Relaxed point defects in Rb2NbTaO6 (P4mm)

Each is one defect in a periodic cell, named by the atoms that it adds and removes. Nearby atoms may have rearranged, and its site needn't be the most stable one. Unless it was free, the lattice is the bulk crystal's, which may come from another functional.

O in place of one Rb atom (Nb8O49Rb15Ta8, charge -3), loosely relaxed in r2SCAN:
80
Lattice="-11.322 0 0 0 -11.322 0 -5.661 -5.661 8.486" pbc="T T T"
O -0.134 -11.294 0.049
Rb -8.481 -5.674 0
Rb -5.649 -2.82 0.006
O -8.443 -2.997 0.079
Rb -11.349 -2.869 0.126
O -9.911 -9.895 2.046
O -7.105 -9.922 2.021
O -4.265 -9.921 1.966
O -1.426 -9.904 2.016
O -9.91 -7.097 2.027
O -7.101 -7.109 1.987
O -4.242 -7.082 1.97
O -1.408 -7.073 1.98
O -4.229 -4.227 2.006
O -4.247 -1.431 2.038
Ta -2.834 -8.493 2.119
O -9.908 -4.27 2.082
O -7.085 -4.249 2.079
O -1.433 -4.242 2.072
O -9.928 -1.452 2.114
O -7.076 -1.442 2.058
O -1.455 -1.437 2.076
Nb -11.299 -11.301 2.181
Nb -5.691 -11.327 2.193
Ta -8.493 -8.516 2.175
Nb -11.307 -5.673 2.249
Nb -5.661 -5.653 2.188
Ta -8.49 -2.803 2.187
Ta -2.836 -2.811 2.252
O -2.806 -8.504 3.931
O -8.497 -8.474 4.048
O -5.639 -5.673 4
O -11.351 -11.289 4.088
O -5.656 -11.321 4.061
Rb -5.724 -8.561 4.107
O -11.324 -5.68 4.105
O -8.49 -2.828 4.099
O -2.859 -2.824 4.112
Rb -2.808 -5.663 4.175
Rb -11.317 -14.125 4.266
Rb -8.507 -11.316 4.254
Rb -14.156 -11.245 4.286
Rb -11.356 -8.493 4.263
Rb -8.414 -5.654 4.304
Rb -5.675 -2.873 4.288
O -4.305 -7.287 5.684
O -7.135 -15.49 6.328
O -12.788 -12.761 6.295
O -4.244 -12.758 6.3
O -9.943 -12.702 6.261
O -7.084 -12.695 6.278
O -9.882 -9.861 6.282
O -7.074 -9.893 6.276
O -12.725 -7.111 6.274
O -9.864 -7.066 6.295
O -4.247 -4.252 6.262
O -12.758 -4.246 6.26
O -9.95 -4.238 6.287
Ta -8.437 -14.156 6.427
Nb -11.329 -11.225 6.447
O -12.757 -9.852 6.352
O -15.561 -9.849 6.403
O -6.977 -7.117 6.383
Ta -14.138 -14.144 6.496
Nb -5.63 -11.265 6.487
Ta -8.428 -8.413 6.479
Nb -11.349 -5.623 6.505
Ta -14.249 -8.218 6.72
Nb -5.196 -5.875 6.741
O -14.992 -6.582 7.732
O -14.166 -14.166 8.35
O -8.507 -14.125 8.318
O -11.326 -11.297 8.316
O -5.67 -11.311 8.342
O -8.479 -8.479 8.337
O -11.347 -5.66 8.346
Rb -11.323 -14.13 8.446
Rb -5.664 -14.167 8.454
Rb -8.499 -11.308 8.452
Rb -8.485 -5.643 8.454

O in place of one Rb atom (Nb8O49Rb15Ta8, charge +2, atomic moments summing to 0.9 μB), loosely relaxed in r2SCAN:
80
Lattice="-11.322 0 0 0 -11.322 0 -5.661 -5.661 8.486" pbc="T T T"
O -8.533 -2.394 0.09
O -9.101 -1.202 0.369
O -9.634 -1.299 1.658
O -9.915 -9.887 1.979
O -7.078 -9.917 2.034
O -4.216 -9.873 2.026
O -1.441 -9.874 2.043
Ta -2.89 -8.493 1.954
O -7.06 -7.069 2.008
O -4.214 -7.082 2.037
O -1.422 -7.09 2.034
O -9.88 -7.039 2.006
O -4.251 -4.24 2.013
O -1.414 -4.239 2.004
O -4.219 -1.409 2.008
O -1.337 -1.435 1.969
Nb -11.417 -11.203 2.13
O -7.085 -4.254 2.074
O -9.877 -4.112 2.061
Nb -5.73 -11.363 2.22
Ta -8.499 -8.52 2.151
Nb -11.35 -5.685 2.22
Nb -5.62 -5.724 2.243
Ta -2.841 -2.834 2.177
O -7.069 -1.488 2.163
Ta -8.375 -2.979 2.422
O -11.273 -11.364 3.966
O -8.51 -8.496 4.017
O -2.822 -2.823 4.022
O -5.655 -11.315 4.072
O -2.836 -8.495 4.099
O -5.656 -5.667 4.078
O -11.328 -5.647 4.055
Rb -2.837 -11.38 4.209
Rb -11.279 -8.484 4.208
Rb -5.726 -8.512 4.21
Rb -2.822 -5.601 4.216
Rb -11.361 -14.157 4.261
Rb -5.594 -14.161 4.299
Rb -8.502 -11.301 4.254
Rb -8.511 -5.735 4.3
O -8.5 -2.851 4.258
Ta -14.161 -8.494 5.967
O -12.777 -7.081 6.237
O -4.24 -7.088 6.247
O -9.903 -15.546 6.342
O -12.757 -12.726 6.279
O -9.899 -12.747 6.325
O -7.096 -12.746 6.304
O -4.229 -12.732 6.293
O -9.928 -9.897 6.254
O -7.098 -9.896 6.264
O -12.783 -9.846 6.293
O -4.216 -9.844 6.288
O -9.935 -7.081 6.297
O -7.087 -7.079 6.283
O -12.742 -4.214 6.279
O -7.095 -4.224 6.333
O -4.246 -4.227 6.286
Ta -14.148 -14.185 6.523
Ta -8.503 -14.203 6.456
Nb -11.315 -11.344 6.496
Nb -5.673 -11.35 6.458
Ta -8.504 -8.488 6.452
Nb -11.404 -5.696 6.532
Nb -5.605 -5.686 6.512
O -11.336 -11.312 8.333
O -5.66 -11.311 8.304
O -8.516 -8.496 8.306
O -8.495 -14.151 8.442
O -14.152 -14.127 8.364
Rb -5.703 -8.546 8.424
O -11.393 -5.688 8.366
Rb -8.528 -5.706 8.449
O -5.677 -5.656 8.355
Rb -11.368 -14.177 8.472
Rb -16.953 -14.132 8.452
Rb -8.49 -11.291 8.454
Rb -14.166 -11.249 8.456
Rb -11.364 -8.499 8.466

O in place of one Rb atom (Nb8O49Rb15Ta8, charge -2, atomic moments summing to 0.9 μB), loosely relaxed in r2SCAN:
80
Lattice="-11.322 0 0 0 -11.322 0 -5.661 -5.661 8.486" pbc="T T T"
Rb -8.481 -5.688 0.015
O -8.415 -2.98 0.022
Rb -5.639 -2.826 0.019
Rb -11.344 -2.853 0.085
O -9.905 -9.891 2.042
O -7.095 -9.908 2.04
O -4.256 -9.909 1.994
O -1.426 -9.896 2.04
O -9.902 -7.088 2.038
O -7.089 -7.099 2.014
O -4.24 -7.079 2.003
O -1.413 -7.072 2.002
O -4.228 -4.232 2.025
O -4.241 -1.426 2.043
O -9.899 -4.255 2.059
O -7.077 -4.247 2.074
O -1.424 -4.234 2.061
O -9.911 -1.437 2.067
O -7.073 -1.437 2.053
O -1.442 -1.429 2.053
Nb -11.304 -11.298 2.187
Nb -5.691 -11.328 2.205
Ta -8.49 -8.517 2.192
Ta -2.835 -8.492 2.173
Nb -11.305 -5.668 2.247
Nb -5.661 -5.654 2.239
Ta -8.49 -2.802 2.19
Ta -2.827 -2.816 2.248
O -2.813 -8.505 3.993
O -11.337 -11.303 4.077
O -5.658 -11.319 4.073
O -8.496 -8.481 4.065
O -11.316 -5.666 4.099
O -5.653 -5.658 4.061
O -8.49 -2.828 4.088
O -2.843 -2.814 4.103
Rb -8.503 -11.323 4.247
Rb -5.704 -8.545 4.162
Rb -14.107 -5.634 4.197
Rb -5.668 -14.17 4.273
Rb -11.315 -14.134 4.26
Rb -14.154 -11.273 4.276
Rb -11.346 -8.491 4.26
Rb -8.446 -5.657 4.284
O -4.235 -7.188 5.724
O -12.773 -12.747 6.292
O -9.915 -12.723 6.279
O -7.083 -12.72 6.274
O -4.234 -12.738 6.307
O -9.894 -9.871 6.276
O -7.08 -9.896 6.275
O -12.774 -9.843 6.332
O -12.712 -7.102 6.289
O -9.869 -7.066 6.298
O -6.998 -7.097 6.347
O -12.746 -4.227 6.276
O -9.92 -4.236 6.286
O -7.07 -4.228 6.329
O -4.261 -4.214 6.264
Ta -8.428 -14.205 6.44
O -15.559 -9.841 6.369
Ta -14.147 -14.167 6.51
Nb -11.313 -11.295 6.458
Nb -5.641 -11.297 6.481
Ta -8.461 -8.452 6.467
Nb -11.365 -5.647 6.521
Ta -14.18 -8.371 6.657
Nb -5.433 -5.766 6.65
O -15.146 -6.636 7.555
O -8.493 -14.14 8.309
O -11.325 -11.302 8.31
O -5.67 -11.307 8.333
O -8.483 -8.486 8.321
O -14.16 -14.164 8.358
O -11.344 -5.655 8.358
Rb -8.511 -16.975 8.481
O -5.813 -16.894 8.481
Rb -11.321 -14.142 8.473
Rb -5.662 -14.139 8.484
Rb -8.496 -11.316 8.473

O in place of one Ta atom (Nb8O49Rb16Ta7, charge -1), loosely relaxed in r2SCAN:
80
Lattice="-11.322 0 0 0 -11.322 0 -5.661 -5.661 8.486" pbc="T T T"
Rb -8.542 -11.232 0.015
Rb -5.751 -8.446 0.012
Rb -2.827 -5.689 0.012
Rb -11.298 -2.837 0.013
Rb -11.216 -8.502 0.069
Rb -8.484 -5.768 0.067
O -7.136 -12.625 2.01
O -10.061 -10.047 2.021
O -1.525 -9.926 2.04
O -4.361 -9.849 2.011
O -10.009 -6.97 2.033
O -4.2 -7.05 2.042
O -6.936 -6.934 2.026
O -4.234 -4.171 2.011
O -1.442 -4.224 2.015
O -7.061 -4.143 2.036
O -9.935 -1.463 2.045
O -4.263 -1.404 2.049
O -1.5 -1.436 2.01
O -7.266 -9.728 2.124
O -1.455 -7.09 2.052
O -9.897 -4.206 2.051
Nb -5.562 -11.424 2.212
Ta -2.82 -8.472 2.22
Ta -2.75 -2.908 2.219
Ta -8.515 -2.843 2.219
Nb -11.326 -11.326 2.255
Nb -11.267 -5.72 2.275
Nb -5.652 -5.653 2.25
O -8.147 -8.779 2.423
O -8.35 -8.635 3.688
O -11.353 -11.335 4.142
O -5.683 -11.302 4.066
O -2.839 -8.494 4.084
O -5.647 -5.63 4.135
O -8.488 -2.826 4.083
O -2.827 -2.837 4.092
Rb -8.509 -11.338 4.24
Rb -2.829 -11.306 4.235
Rb -11.225 -8.507 4.184
Rb -5.647 -8.476 4.24
Rb -8.478 -5.756 4.186
Rb -14.142 -5.687 4.235
O -11.314 -5.67 4.168
Rb -11.299 -2.843 4.235
Rb -5.68 -2.833 4.237
O -12.723 -12.724 6.218
O -4.261 -12.721 6.213
O -9.847 -9.869 6.245
O -7.113 -7.135 6.246
O -12.719 -4.263 6.226
O -4.261 -4.261 6.22
Ta -14.168 -14.141 6.325
O -9.888 -12.75 6.277
O -7.087 -12.749 6.268
O -12.735 -9.882 6.267
O -7.103 -9.88 6.286
O -4.235 -9.896 6.267
O -12.733 -7.097 6.27
O -9.862 -7.12 6.299
O -4.234 -7.094 6.276
O -9.887 -4.251 6.27
O -7.1 -4.248 6.267
Nb -11.329 -11.329 6.421
Nb -5.658 -5.657 6.425
Nb -11.344 -5.642 6.443
Ta -8.488 -14.162 6.466
Nb -5.663 -11.322 6.469
Ta -14.146 -8.497 6.466
Ta -8.493 -8.493 6.631
O -14.143 -14.161 8.103
O -8.497 -14.15 8.325
O -11.301 -11.28 8.274
O -5.672 -11.312 8.308
O -14.158 -8.486 8.325
O -5.706 -5.685 8.276
O -11.349 -5.635 8.334
Rb -8.497 -16.95 8.483
Rb -11.359 -8.489 8.481
O -8.506 -8.483 8.454

O in place of one Ta atom (Nb8O49Rb16Ta7, charge -3), loosely relaxed in r2SCAN:
80
Lattice="-11.322 0 0 0 -11.322 0 -5.661 -5.661 8.486" pbc="T T T"
Rb -8.476 -11.185 0.035
Rb -8.474 -5.808 0.045
Rb -11.305 -2.834 0.01
Rb -5.661 -2.833 0.008
Rb -5.802 -8.492 0.07
O -2.773 -2.831 0.069
O -10.025 -9.742 1.884
O -10.018 -7.27 1.91
O -6.983 -10.02 2.037
O -4.201 -9.904 2.041
O -1.443 -9.894 2.014
O -1.433 -7.108 2.004
O -6.96 -6.955 2.043
O -12.678 -4.294 2.045
O -9.857 -4.298 2.013
O -4.185 -4.233 2.026
O -7.07 -1.464 2.038
O -9.864 -1.379 2.016
O -4.195 -1.43 2.028
O -1.364 -1.383 2.041
O -4.198 -7.082 2.051
O -7.068 -4.193 2.05
Ta -2.91 -2.826 2.067
Nb -11.368 -11.325 2.18
Ta -2.849 -8.484 2.235
Nb -11.359 -5.655 2.188
Ta -8.47 -2.821 2.207
Nb -5.708 -11.262 2.271
Nb -5.706 -5.699 2.274
O -9.401 -8.496 2.367
O -11.297 -11.269 4.044
O -2.787 -2.83 4.028
O -2.829 -8.488 4.097
O -11.29 -5.711 4.053
O -8.508 -2.824 4.073
O -5.668 -11.31 4.165
Rb -2.829 -11.314 4.21
Rb -8.502 -11.166 4.163
Rb -5.789 -8.492 4.189
Rb -8.501 -5.805 4.172
O -5.672 -5.661 4.171
Rb -2.828 -5.663 4.208
Rb -11.316 -2.831 4.182
Rb -5.666 -2.827 4.205
Rb -11.281 -8.495 4.282
O -8.441 -8.483 4.631
Ta -14.156 -14.152 6.239
O -12.714 -12.718 6.167
O -9.904 -12.741 6.24
O -7.102 -12.743 6.244
O -4.253 -12.721 6.178
O -12.713 -4.26 6.179
O -4.254 -4.256 6.172
O -9.898 -4.244 6.226
O -12.753 -9.893 6.286
O -4.231 -9.887 6.274
O -12.752 -7.089 6.273
O -4.23 -7.09 6.289
O -7.102 -4.235 6.256
Ta -8.504 -14.156 6.422
Nb -5.662 -11.32 6.447
O -9.919 -9.921 6.406
O -7.055 -9.928 6.432
Ta -8.496 -8.493 6.418
O -9.921 -7.065 6.425
O -7.05 -7.055 6.427
Nb -5.654 -5.667 6.447
Nb -11.323 -11.337 6.478
Ta -14.152 -8.496 6.475
Nb -11.328 -5.65 6.477
O -14.157 -14.153 8.025
O -8.53 -14.15 8.279
O -5.615 -11.369 8.333
O -11.343 -11.343 8.326
O -14.15 -8.491 8.338
O -11.337 -5.63 8.327
O -5.627 -5.613 8.335
Rb -5.651 -14.154 8.366
Rb -8.498 -16.967 8.48
Rb -8.497 -11.336 8.484

O in place of one Ta atom (Nb8O49Rb16Ta7, charge -5), loosely relaxed in r2SCAN:
80
Lattice="-11.322 0 0 0 -11.322 0 -5.661 -5.661 8.486" pbc="T T T"
Rb -8.496 -11.219 0.032
Rb -11.215 -8.493 0.04
Rb -5.765 -8.489 0.032
Rb -8.494 -5.769 0.041
Rb -2.83 -5.68 0.002
Rb -11.306 -2.833 0.002
O -10.066 -10.073 1.913
O -6.926 -10.059 1.906
O -10.077 -6.909 1.91
O -6.909 -6.917 1.911
O -4.195 -9.902 2.031
O -1.471 -9.903 2.049
O -4.197 -7.087 2.047
O -1.466 -7.09 2.04
O -9.894 -4.196 2.04
O -7.081 -4.191 2.048
O -4.208 -4.224 1.972
O -1.44 -4.221 1.962
O -9.897 -1.465 2.049
O -7.082 -1.467 2.031
O -4.21 -1.451 1.973
O -1.438 -1.454 1.974
Ta -2.831 -2.831 2.109
Nb -11.315 -11.308 2.237
Nb -5.677 -11.305 2.225
Ta -2.834 -8.488 2.24
Nb -5.675 -5.668 2.235
Ta -8.494 -2.826 2.24
Nb -11.32 -5.662 2.251
O -8.46 -8.508 3.272
O -2.825 -2.836 4.041
O -11.321 -11.309 4.148
O -5.668 -11.316 4.136
Rb -8.491 -11.167 4.122
Rb -11.159 -8.494 4.12
Rb -5.815 -8.494 4.125
O -2.832 -8.492 4.11
Rb -8.49 -5.824 4.122
O -5.676 -5.664 4.148
O -8.492 -2.828 4.11
Rb -2.833 -11.33 4.188
O -11.314 -5.671 4.159
Rb -2.832 -5.654 4.188
Rb -11.33 -2.831 4.188
Rb -5.655 -2.831 4.188
O -8.499 -8.49 4.652
O -9.886 -12.756 6.245
O -7.088 -12.76 6.231
O -12.721 -12.741 6.183
O -4.246 -12.737 6.181
O -12.746 -9.894 6.244
O -4.225 -9.896 6.231
O -12.739 -7.106 6.232
O -4.228 -7.098 6.244
O -12.723 -4.26 6.196
O -4.243 -4.264 6.182
O -9.878 -4.247 6.232
O -7.09 -4.238 6.242
Ta -14.167 -14.141 6.278
Ta -8.497 -14.148 6.421
Nb -11.328 -11.314 6.417
Nb -5.677 -11.308 6.412
O -9.907 -9.932 6.39
O -7.061 -9.925 6.38
Ta -14.159 -8.488 6.421
O -9.914 -7.073 6.408
O -7.054 -7.078 6.388
Nb -11.333 -5.652 6.423
Nb -5.671 -5.657 6.417
Ta -8.509 -8.479 6.504
O -14.149 -14.157 8.063
O -8.491 -14.152 8.286
O -11.337 -11.322 8.278
O -5.652 -11.333 8.266
O -14.155 -8.492 8.287
O -11.327 -5.657 8.287
O -5.663 -5.649 8.278
O -8.491 -8.492 8.44
Rb -8.49 -16.964 8.485
Rb -11.343 -8.495 8.485

O in place of one Ta atom (Nb8O49Rb16Ta7, charge -2, atomic moments summing to 0.9 μB), loosely relaxed in r2SCAN:
80
Lattice="-11.322 0 0 0 -11.322 0 -5.661 -5.661 8.486" pbc="T T T"
Rb -8.476 -11.196 0.034
Rb -8.476 -5.785 0.03
Rb -5.675 -2.828 0.003
Rb -5.805 -8.494 0.071
O -2.789 -2.829 0.072
O -6.968 -10.022 2.041
O -1.386 -9.883 1.994
O -9.877 -9.664 2.015
O -9.867 -7.366 2.021
O -1.378 -7.102 1.987
O -6.969 -6.971 2.042
O -9.872 -4.306 1.999
O -4.208 -4.24 2.027
O -1.385 -4.249 2.048
O -7.078 -1.465 2.047
O -9.877 -1.38 2.004
O -4.216 -1.415 2.025
O -1.379 -1.401 2.044
O -4.178 -9.906 2.05
O -9.145 -8.496 2.138
O -4.172 -7.076 2.055
O -7.077 -4.204 2.053
Ta -2.974 -2.822 2.063
Nb -11.424 -11.385 2.158
Ta -2.855 -8.487 2.22
Nb -11.433 -5.577 2.156
Ta -8.474 -2.826 2.207
Nb -5.719 -11.27 2.282
Nb -5.723 -5.707 2.281
O -11.302 -11.274 4.014
O -11.297 -5.707 4.01
O -2.805 -2.828 4.02
O -2.821 -8.487 4.081
O -8.516 -2.826 4.069
O -5.675 -11.31 4.174
Rb -2.841 -11.313 4.217
Rb -8.515 -11.198 4.186
Rb -5.802 -8.488 4.193
Rb -8.512 -5.776 4.195
O -5.681 -5.662 4.174
Rb -2.842 -5.669 4.219
Rb -11.317 -2.828 4.206
Rb -5.677 -2.826 4.219
Rb -11.281 -8.493 4.259
O -8.497 -8.489 4.59
Ta -14.148 -14.151 6.238
O -12.724 -12.717 6.167
O -4.26 -12.721 6.189
O -12.72 -4.262 6.176
O -4.263 -4.256 6.181
O -9.904 -4.24 6.239
O -9.907 -12.744 6.257
O -7.103 -12.744 6.264
O -12.756 -9.893 6.279
O -4.24 -9.889 6.275
O -12.755 -7.088 6.265
O -4.238 -7.088 6.288
O -7.102 -4.234 6.277
Ta -8.51 -14.16 6.443
O -9.927 -9.919 6.405
O -7.059 -9.929 6.433
Ta -8.496 -8.491 6.393
O -9.923 -7.067 6.416
O -7.061 -7.055 6.422
Nb -11.323 -11.332 6.485
Nb -5.661 -11.33 6.455
Ta -14.154 -8.498 6.471
Nb -11.329 -5.66 6.481
Nb -5.652 -5.662 6.451
O -14.175 -14.149 8.026
O -8.528 -14.149 8.302
O -11.351 -11.342 8.331
O -14.154 -8.488 8.333
O -11.346 -5.633 8.325
Rb -5.639 -14.153 8.394
O -5.614 -11.374 8.366
O -5.619 -5.607 8.36
Rb -8.514 -16.97 8.476
Rb -8.514 -11.334 8.474
Rb -5.649 -8.492 8.47

O in place of one Ta atom (Nb8O49Rb16Ta7, charge -4, atomic moments summing to 0.9 μB), loosely relaxed in r2SCAN:
80
Lattice="-11.322 0 0 0 -11.322 0 -5.661 -5.661 8.486" pbc="T T T"
Rb -2.827 -11.301 0
Rb -8.497 -11.222 0.047
Rb -5.762 -8.488 0.046
Rb -2.832 -5.682 0.003
Rb -11.303 -2.832 0.003
Rb -5.684 -2.836 -0.001
Rb -11.216 -8.495 0.057
Rb -8.491 -5.768 0.056
O -6.913 -10.072 1.907
O -10.083 -6.903 1.921
O -10.046 -10.062 1.978
O -4.188 -9.91 2.032
O -1.462 -9.904 2.047
O -4.202 -7.087 2.045
O -1.471 -7.085 2.039
O -6.922 -6.937 1.975
O -9.9 -4.192 2.039
O -7.08 -4.201 2.046
O -4.205 -4.222 1.975
O -1.45 -4.211 1.954
O -9.897 -1.46 2.046
O -7.074 -1.474 2.031
O -4.201 -1.46 1.96
O -1.441 -1.457 1.976
Nb -11.316 -11.306 2.248
Nb -5.666 -11.318 2.233
Ta -2.836 -8.487 2.234
Nb -5.678 -5.668 2.247
Ta -8.496 -2.826 2.234
Ta -2.828 -2.834 2.162
Nb -11.325 -5.658 2.253
O -8.46 -8.51 3.15
O -5.66 -11.325 4.14
Rb -8.477 -11.226 4.141
Rb -11.226 -8.482 4.145
Rb -5.758 -8.507 4.142
O -2.834 -8.491 4.107
Rb -8.502 -5.759 4.144
O -5.666 -5.655 4.15
O -8.492 -2.828 4.107
O -2.828 -2.834 4.065
O -11.33 -11.319 4.151
Rb -2.833 -11.323 4.196
O -11.323 -5.661 4.161
Rb -2.832 -5.661 4.196
Rb -11.323 -2.831 4.195
Rb -5.661 -2.83 4.196
O -8.506 -8.485 4.492
O -7.087 -12.76 6.239
O -12.72 -12.732 6.195
O -4.246 -12.737 6.197
O -12.739 -9.889 6.249
O -4.225 -9.897 6.239
O -12.744 -7.101 6.239
O -12.728 -4.255 6.208
O -4.253 -4.265 6.196
O -9.883 -4.241 6.239
O -7.094 -4.246 6.248
Ta -14.166 -14.141 6.302
O -9.884 -12.746 6.251
O -9.881 -9.899 6.306
O -7.074 -9.91 6.341
O -7.085 -7.103 6.304
O -4.239 -7.1 6.25
Ta -8.494 -14.151 6.432
Nb -11.332 -11.325 6.414
Nb -5.672 -11.313 6.415
Ta -14.156 -8.491 6.432
O -9.9 -7.085 6.367
Nb -5.66 -5.653 6.414
Nb -11.336 -5.649 6.422
Ta -8.504 -8.481 6.532
O -14.15 -14.156 8.083
O -8.492 -14.151 8.294
O -11.321 -11.308 8.269
O -5.664 -11.32 8.264
O -14.155 -8.492 8.294
O -11.316 -5.669 8.276
O -5.676 -5.664 8.269
O -8.491 -8.493 8.389

O in place of one Nb atom (Nb7O49Rb16Ta8, charge -1, atomic moments summing to 1.7 μB), loosely relaxed in r2SCAN:
80
Lattice="-11.322 0 0 0 -11.322 0 -5.661 -5.661 8.486" pbc="T T T"
Rb -2.738 -11.345 0.044
Rb -11.299 -8.583 0.043
Rb -8.588 -11.27 0.052
Rb -0.053 -2.734 0.051
O -4.206 -9.898 2.039
O -1.533 -9.785 1.996
O -9.736 -9.696 1.985
O -4.267 -7.051 2.008
O -1.422 -7.115 2.039
O -9.869 -6.986 2.045
O -7.063 -6.98 1.966
O -4.34 -4.256 1.967
O -9.949 -4.157 2.028
O -1.623 -1.584 1.986
O -4.334 -1.451 2.047
O -7.166 -1.371 2.029
O -6.991 -9.835 2.055
O -1.486 -4.33 2.058
O -7.136 -4.184 2.052
O -9.991 -12.663 2.159
Nb -5.661 -11.345 2.23
Nb -11.297 -5.661 2.23
Nb -5.628 -5.693 2.232
Ta -8.441 -2.88 2.235
Ta -8.455 -8.471 2.253
Ta -2.857 -8.464 2.269
Ta -2.849 -2.865 2.254
O -10.952 -11.682 2.498
O -11.142 -11.506 3.778
O -5.648 -11.319 4.081
O -2.856 -8.465 4.136
O -8.464 -8.447 4.141
O -11.322 -5.674 4.08
O -5.663 -5.657 4.087
O -2.874 -2.857 4.143
O -8.498 -2.822 4.089
Rb -14.029 -11.333 4.158
Rb -8.474 -11.295 4.22
Rb -11.31 -8.614 4.16
Rb -11.348 -2.851 4.221
Rb -5.67 -14.144 4.255
Rb -5.662 -8.508 4.264
Rb -14.135 -5.66 4.264
Rb -8.499 -5.651 4.256
O -12.705 -12.723 6.218
O -9.919 -9.937 6.219
O -7.106 -7.099 6.241
O -7.104 -4.215 6.242
O -4.221 -4.214 6.241
O -9.908 -12.734 6.264
O -7.081 -12.737 6.27
O -4.227 -12.72 6.262
O -12.723 -9.918 6.261
O -7.075 -9.906 6.277
O -4.224 -9.904 6.272
O -12.737 -7.097 6.273
O -9.922 -7.093 6.261
O -4.213 -7.106 6.252
O -12.735 -4.245 6.278
O -9.905 -4.24 6.271
Ta -14.152 -14.154 6.414
Ta -8.49 -8.491 6.414
Nb -5.67 -5.65 6.386
Ta -8.492 -14.151 6.462
Nb -5.647 -11.327 6.481
Ta -14.166 -8.477 6.463
Nb -11.316 -5.674 6.482
Nb -11.318 -11.325 6.56
O -5.657 -5.663 8.158
O -14.113 -14.094 8.264
O -8.52 -14.122 8.304
O -5.661 -11.315 8.337
O -14.178 -8.465 8.34
O -8.549 -8.529 8.264
O -11.326 -5.66 8.338
O -11.331 -11.312 8.375
Rb -11.327 -14.168 8.473
Rb -14.165 -11.307 8.469
Rb -8.476 -11.317 8.473
Rb -11.336 -8.478 8.469

O in place of one Nb atom (Nb7O49Rb16Ta8, charge -3), loosely relaxed in r2SCAN:
80
Lattice="-11.322 0 0 0 -11.322 0 -5.661 -5.661 8.486" pbc="T T T"
Rb -8.597 -11.337 0.072
Rb -2.704 -11.306 0.099
Rb -11.328 -8.577 0.051
Rb -11.293 -2.718 0.079
O -1.561 -9.619 1.908
O -4.247 -6.974 1.926
O -6.988 -4.247 1.937
O -7.041 -9.896 2.033
O -4.291 -9.858 2.037
O -9.775 -9.78 2.014
O -9.889 -7.039 2.033
O -7.033 -7.047 1.985
O -1.458 -6.962 2.03
O -9.852 -4.286 2.034
O -1.39 -4.173 2.036
O -9.704 -1.542 1.989
O -6.973 -1.457 2.024
O -4.184 -4.181 2.052
O -4.135 -1.383 2.055
Nb -5.692 -11.315 2.228
Ta -8.537 -8.515 2.221
Ta -2.886 -8.473 2.24
Nb -11.335 -5.676 2.229
Nb -5.697 -5.686 2.193
Ta -8.504 -2.848 2.236
O -12.567 -12.849 2.32
Ta -2.847 -2.847 2.298
O -12.007 -11.557 2.853
Rb -8.634 -11.34 4.105
O -5.687 -11.322 4.09
Rb -11.347 -8.663 4.101
O -8.487 -8.472 4.122
O -2.862 -8.462 4.139
O -11.33 -5.69 4.092
O -5.659 -5.652 4.062
O -8.453 -2.866 4.133
O -11.415 -11.585 4.195
Rb -5.678 -8.495 4.218
Rb -8.502 -5.674 4.219
Rb -2.829 -5.668 4.234
Rb -11.274 -2.904 4.245
O -2.859 -2.851 4.159
Rb -5.667 -2.822 4.231
Rb -2.885 -11.301 4.257
O -9.913 -12.759 6.241
O -7.094 -12.732 6.249
O -12.756 -9.914 6.24
O -9.914 -9.916 6.221
O -7.107 -7.105 6.2
O -4.226 -7.101 6.234
O -7.099 -4.227 6.23
O -4.23 -4.232 6.229
O -12.777 -12.782 6.304
O -4.26 -12.751 6.299
O -7.099 -9.914 6.257
O -4.261 -9.906 6.267
O -12.728 -7.1 6.25
O -9.918 -7.102 6.257
O -12.752 -4.261 6.299
O -9.899 -4.273 6.272
Ta -8.495 -14.146 6.405
Nb -11.341 -11.334 6.398
Ta -14.158 -8.482 6.411
Ta -8.481 -8.488 6.403
Nb -5.666 -5.65 6.361
Ta -14.154 -14.167 6.469
Nb -5.675 -11.323 6.473
Nb -11.313 -5.686 6.476
O -5.674 -5.673 8.137
O -14.153 -14.148 8.328
O -8.529 -14.114 8.253
O -11.335 -11.315 8.254
O -5.682 -11.304 8.327
O -14.118 -8.516 8.265
O -8.465 -8.46 8.275
O -11.311 -5.676 8.331
Rb -11.322 -14.152 8.468
Rb -14.156 -11.319 8.468
Rb -8.505 -11.287 8.458
Rb -11.286 -8.5 8.464
